Relaxed structures: Pnma Sr2Ge(100) on I-42m Zr3GeO8(001)

1 cell of Sr2Ge(100) on 2 of Zr3GeO8(001), with [010] along [100]; the film is strained by +4.7% and −2.6% in the plane and −0.8% along its normal. The learned potential PET-MAD placed the film on the substrate, for up to three pairs of terminations. DFT then relaxed up to 6 Å on each side of the interface, with the rest of the substrate held and the rest of the film rigid, and the same atoms of each slab alone.

The interface (20 Ge, 64 O, 24 Sr and 24 Zr atoms), relaxed in r2SCAN+rVV10:
132
Lattice="5.0088 0 0 0 10.0177 0 0 0 60.48" pbc="T T F"
O 1.334 1.342 7.476
O 3.663 3.671 7.474
O 1.334 6.351 7.476
O 3.663 8.68 7.474
Ge 2.499 2.505 8.181
Ge 2.499 7.514 8.181
Zr 5.003 0.002 8.411
Zr 5.003 5.011 8.411
O 3.58 1.425 9.142
O 1.418 3.585 9.143
O 3.58 6.434 9.142
O 1.418 8.594 9.143
O 0.961 0.966 10.078
O 4.038 4.044 10.076
O 0.961 5.975 10.078
O 4.038 9.053 10.076
Zr 2.501 0.003 10.967
Zr 5.007 2.507 10.967
Zr 2.501 5.012 10.967
Zr 5.007 7.516 10.967
O 3.478 1.532 11.898
O 1.53 3.48 11.896
O 3.478 6.541 11.898
O 1.53 8.489 11.896
O 1.069 1.069 12.66
O 3.94 3.94 12.66
O 1.069 6.078 12.66
O 3.94 8.949 12.66
Ge 0 0 13.597
Zr 2.504 2.504 13.597
Ge 0 5.009 13.597
Zr 2.504 7.513 13.597
O 3.94 1.069 14.534
O 1.069 3.94 14.534
O 3.94 6.078 14.534
O 1.069 8.949 14.534
O 1.519 1.519 15.259
O 3.49 3.49 15.259
O 1.519 6.528 15.259
O 3.49 8.499 15.259
Zr 2.504 0 16.21
Zr 0 2.504 16.21
Zr 2.504 5.009 16.21
Zr 0 7.513 16.21
O 4.023 0.986 17.162
O 0.986 4.023 17.162
O 4.023 5.994 17.162
O 0.986 9.032 17.162
O 1.435 1.435 17.887
O 3.573 3.573 17.887
O 1.435 6.444 17.887
O 3.573 8.582 17.887
Zr 0 0 18.824
Ge 2.504 2.504 18.824
Zr 0 5.009 18.824
Ge 2.504 7.513 18.824
O 3.573 1.435 19.761
O 1.435 3.573 19.761
O 3.573 6.444 19.761
O 1.435 8.582 19.761
O 0.986 0.986 20.486
O 4.023 4.023 20.486
O 0.986 5.994 20.486
O 4.023 9.032 20.486
Zr 2.504 0 21.437
Zr 0 2.504 21.437
Zr 2.504 5.009 21.437
Zr 0 7.513 21.437
O 3.458 1.523 22.376
O 1.552 3.487 22.381
O 3.504 6.499 22.388
O 1.516 8.515 22.38
O 1.073 6.095 23.074
O 3.945 8.925 23.068
O 0.998 1.16 23.235
O 4.021 3.839 23.246
Ge 4.906 0.031 24.048
Zr 2.51 7.511 24.003
Zr 2.506 2.502 24.149
Ge 0.121 4.964 24.055
O 3.658 0.934 24.919
O 1.366 4.069 24.935
O 1.017 8.993 24.927
O 4.018 6.017 24.951
O 1.594 6.547 25.675
O 3.449 8.466 25.671
O 1.346 1.634 26.121
O 3.676 3.379 26.147
Zr 0.005 7.486 26.45
Zr 2.611 5.02 26.626
Zr 2.418 10.008 26.589
Zr 0.018 2.518 27.429
O 3.958 6.241 27.632
O 1.085 8.765 27.562
O 3.853 0.76 27.703
O 1.159 4.279 27.731
Sr 4.861 9.393 29.52
Sr 0.136 5.565 29.712
Ge 0.003 2.518 30.43
Ge 2.451 7.745 31.043
Sr 2.444 0.983 31.584
Sr 2.505 5.073 32.682
Sr 4.974 8.316 33.055
Sr 4.993 2.426 33.99
Ge 2.483 0.593 34.852
Ge 4.987 5.6 34.866
Sr 2.48 7.425 35.635
Sr 2.483 3.435 36.728
Sr 4.99 9.931 37.014
Sr 4.988 5.94 38.108
Ge 4.988 2.757 38.892
Ge 2.482 7.761 38.873
Sr 2.486 0.929 39.66
Sr 2.483 4.919 40.754
Sr 4.984 8.44 41.038
Sr 4.987 2.413 42.132
Ge 2.483 0.593 42.902
Ge 4.987 5.6 42.915
Sr 2.48 7.425 43.684
Sr 2.483 3.435 44.778
Sr 4.99 9.931 45.063
Sr 4.988 5.94 46.158
Ge 4.988 2.757 46.942
Ge 2.482 7.761 46.922
Sr 2.486 0.916 47.638
Sr 2.484 4.895 48.816
Sr 4.989 8.433 49.155
Sr 4.992 2.173 50.169
Ge 2.49 0.497 50.811
Ge 4.981 5.456 51.256
Sr 2.473 7.631 51.986
Sr 2.482 3.651 52.5

The strained slab of Pnma Sr2Ge(100) alone (12 Ge and 24 Sr atoms), relaxed in r2SCAN+rVV10:
36
Lattice="5.0088 0 0 0 10.0177 0 0 0 38.4" pbc="T T F"
Sr 0.006 9.644 7.584
Sr 0.002 5.668 8.065
Ge 2.509 7.843 8.868
Ge 0.005 2.771 9.302
Sr 2.509 1.094 9.909
Sr 2.509 4.872 10.895
Sr 0.003 8.398 11.275
Sr 0.004 2.375 12.437
Ge 2.509 0.521 13.158
Ge 0.004 5.529 13.171
Sr 2.506 7.353 13.941
Sr 2.509 3.364 15.034
Sr 0.007 9.859 15.32
Sr 0.005 5.869 16.414
Ge 0.005 2.685 17.198
Ge 2.508 7.69 17.178
Sr 2.512 0.858 17.965
Sr 2.509 4.848 19.06
Sr 0.002 8.368 19.344
Sr 0.004 2.341 20.437
Ge 2.509 0.521 21.207
Ge 0.004 5.529 21.221
Sr 2.506 7.353 21.99
Sr 2.509 3.364 23.083
Sr 0.007 9.859 23.369
Sr 0.005 5.869 24.463
Ge 0.005 2.685 25.247
Ge 2.508 7.69 25.227
Sr 2.513 0.844 25.944
Sr 2.51 4.824 27.121
Sr 0.006 8.361 27.46
Sr 0.009 2.102 28.474
Ge 2.516 0.425 29.116
Ge 5.007 5.385 29.562
Sr 2.499 7.559 30.292
Sr 2.508 3.579 30.805

The interface (20 Ge, 64 O, 24 Sr and 24 Zr atoms), relaxed in r2SCAN+rVV10:
132
Lattice="5.0088 0 0 0 10.0177 0 0 0 60.48" pbc="T T F"
O 1.163 1.177 7.523
O 3.839 3.853 7.524
O 1.163 6.186 7.523
O 3.839 8.861 7.524
Zr 2.498 0.009 8.48
Zr 5.004 2.514 8.481
Zr 2.498 5.018 8.48
Zr 5.004 7.523 8.481
O 3.505 1.508 9.373
O 1.502 3.511 9.371
O 3.505 6.516 9.373
O 1.502 8.52 9.371
O 1.074 1.077 10.199
O 3.936 3.934 10.198
O 1.074 6.085 10.199
O 3.936 8.943 10.198
Ge 0 0 11.109
Zr 2.503 2.506 11.085
Ge 0 5.009 11.109
Zr 2.503 7.514 11.085
O 3.93 1.078 12.021
O 1.079 3.932 12.022
O 3.93 6.087 12.021
O 1.079 8.941 12.022
O 1.519 1.519 12.765
O 3.49 3.49 12.765
O 1.519 6.528 12.765
O 3.49 8.499 12.765
Zr 2.504 0 13.716
Zr 0 2.504 13.716
Zr 2.504 5.009 13.716
Zr 0 7.513 13.716
O 4.023 0.986 14.668
O 0.986 4.023 14.668
O 4.023 5.994 14.668
O 0.986 9.032 14.668
O 1.435 1.435 15.393
O 3.573 3.573 15.393
O 1.435 6.444 15.393
O 3.573 8.582 15.393
Zr 0 0 16.33
Ge 2.504 2.504 16.33
Zr 0 5.009 16.33
Ge 2.504 7.513 16.33
O 3.573 1.435 17.267
O 1.435 3.573 17.267
O 3.573 6.444 17.267
O 1.435 8.582 17.267
O 0.986 0.986 17.992
O 4.023 4.023 17.992
O 0.986 5.994 17.992
O 4.023 9.032 17.992
Zr 2.504 0 18.943
Zr 0 2.504 18.943
Zr 2.504 5.009 18.943
Zr 0 7.513 18.943
O 3.49 1.519 19.895
O 1.519 3.49 19.895
O 3.49 6.528 19.895
O 1.519 8.499 19.895
O 1.069 1.069 20.62
O 3.94 3.94 20.62
O 1.069 6.078 20.62
O 3.94 8.949 20.62
Ge 0 0 21.557
Zr 2.504 2.504 21.557
Ge 0 5.009 21.557
Zr 2.504 7.513 21.557
O 3.934 1.081 22.458
O 1.038 3.919 22.491
O 3.972 6.099 22.492
O 1.067 8.933 22.462
O 1.529 1.516 23.235
O 3.492 8.505 23.22
O 3.466 3.502 23.278
O 1.564 6.516 23.293
Zr 0.026 2.553 24.139
Zr 4.99 7.491 24.125
Zr 2.535 0.017 24.179
Zr 2.538 5.021 24.293
O 4.124 0.978 25.022
O 1.042 8.938 25.046
O 4.131 5.974 25.139
O 1.032 3.968 25.153
O 3.581 8.62 25.934
O 1.598 1.281 25.951
O 3.614 3.627 26.037
O 1.593 6.265 26.101
Zr 0.079 9.957 26.631
Ge 2.597 2.433 26.921
Zr 0.079 4.983 26.866
Ge 2.586 7.499 26.958
O 3.87 1.381 27.635
O 1.307 8.531 27.687
O 1.362 3.4 27.76
O 3.853 6.551 27.773
Sr 0.161 2.101 29.598
Sr 0.019 7.87 29.761
Ge 2.594 0.122 31.018
Ge 0.097 5.064 31.125
Sr 2.614 3.349 31.915
Sr 2.569 7.306 32.771
Sr 0.086 0.599 33.183
Sr 0.088 4.755 34.319
Ge 2.594 2.887 35.1
Ge 0.089 7.894 35.113
Sr 2.591 9.719 35.882
Sr 2.594 5.729 36.976
Sr 0.092 2.207 37.261
Sr 0.09 8.234 38.356
Ge 2.593 0.038 39.12
Ge 0.09 5.051 39.14
Sr 2.597 3.224 39.907
Sr 2.594 7.213 41.001
Sr 0.087 0.716 41.285
Sr 0.089 4.707 42.379
Ge 2.594 2.887 43.149
Ge 0.089 7.894 43.162
Sr 2.591 9.719 43.932
Sr 2.594 5.729 45.025
Sr 0.092 2.207 45.311
Sr 0.09 8.234 46.405
Ge 2.593 0.038 47.169
Ge 0.09 5.051 47.189
Sr 2.598 3.21 47.886
Sr 2.595 7.189 49.063
Sr 0.091 0.709 49.402
Sr 0.094 4.468 50.416
Ge 2.601 2.791 51.058
Ge 0.084 7.75 51.503
Sr 2.584 9.925 52.233
Sr 2.593 5.945 52.747
